Relaxed structures: P63mc ZnS(10-10) [4H polytype] on P-421m BaSe3(100)

2 cells of ZnS(10-10) on 3 of BaSe3(100), with [1-210] along [010]; the film is strained by +2.1% and −3.7% in the plane and +1.0% along its normal. The learned potential PET-MAD placed the film on the substrate, for up to three pairs of terminations. DFT then relaxed up to 6 Å on each side of the interface, with the rest of the substrate held and the rest of the film rigid, and the same atoms of each slab alone.

The strained slab of P63mc ZnS(10-10) [4H polytype] alone (48 S and 48 Zn atoms), relaxed in r2SCAN+rVV10:
96
Lattice="0 7.3075 0 -12.6858 0 0 0 0 33.6" pbc="T T F"
S -9.241 3.562 7.188
S -9.241 7.217 7.188
Zn -7.216 3.569 7.909
Zn -7.216 7.223 7.908
Zn -10.1 1.735 8.301
Zn -10.1 5.39 8.301
S -12.382 1.738 8.36
S -12.381 5.393 8.36
S -5.984 1.741 8.504
S -5.983 5.395 8.504
Zn -3.813 1.739 9.084
Zn -3.813 5.393 9.084
Zn -0.141 3.566 9.566
Zn -0.142 7.22 9.566
S -2.702 3.566 9.683
S -2.703 7.22 9.684
S -9.163 1.739 10.605
S -9.163 5.393 10.605
Zn -6.877 1.742 10.765
Zn -6.877 5.395 10.765
S -12.263 3.574 11.83
Zn -9.925 3.566 11.805
S -5.925 3.568 11.822
S -12.263 7.228 11.829
Zn -9.925 7.22 11.805
S -5.925 7.222 11.822
Zn -3.588 3.562 11.87
Zn -3.588 7.215 11.87
S -2.74 1.734 12.971
Zn -0.398 1.749 12.956
S -2.74 5.388 12.971
Zn -0.398 5.403 12.956
S -9.082 3.561 13.989
Zn -6.741 3.574 14.006
S -9.082 7.215 13.989
Zn -6.741 7.227 14.006
S -12.252 1.749 15.13
Zn -9.915 1.732 15.136
Zn -3.573 1.731 15.142
S -12.252 5.403 15.13
Zn -9.915 5.385 15.136
Zn -3.573 5.385 15.142
S -5.909 1.746 15.152
S -5.909 5.4 15.152
S -2.74 3.561 16.29
Zn -0.398 3.576 16.274
S -2.74 7.215 16.29
Zn -0.398 7.23 16.274
S -9.082 1.734 17.308
Zn -6.741 1.747 17.325
S -9.082 5.388 17.308
Zn -6.741 5.4 17.325
S -12.252 3.576 18.449
S -12.252 7.229 18.449
Zn -9.915 3.558 18.455
S -5.909 3.573 18.471
Zn -3.573 3.558 18.461
Zn -9.915 7.212 18.455
S -5.909 7.227 18.471
Zn -3.573 7.212 18.461
S -2.74 1.734 19.609
Zn -0.398 1.749 19.593
S -2.74 5.388 19.609
Zn -0.398 5.403 19.593
S -9.082 3.561 20.627
Zn -6.741 3.574 20.644
S -9.082 7.215 20.627
Zn -6.741 7.227 20.644
Zn -9.931 1.735 21.725
Zn -9.931 5.389 21.725
S -12.268 1.741 21.782
S -5.919 1.745 21.773
Zn -3.582 1.738 21.786
S -12.268 5.395 21.782
S -5.919 5.399 21.773
Zn -3.582 5.392 21.786
Zn -0.535 3.568 22.835
Zn -0.535 7.222 22.835
S -2.823 3.565 22.992
S -2.823 7.219 22.992
S -9.048 1.74 23.917
S -9.048 5.394 23.917
Zn -6.487 1.738 24.033
Zn -6.487 5.391 24.033
Zn -10.158 3.567 24.516
Zn -10.158 7.22 24.516
S -12.326 3.568 25.099
S -12.326 7.222 25.099
S -6.035 3.564 25.237
S -6.035 7.218 25.237
Zn -3.756 3.561 25.294
Zn -3.756 7.215 25.294
Zn -0.875 1.742 25.692
Zn -0.875 5.396 25.692
S -2.901 1.734 26.413
S -2.901 5.388 26.413
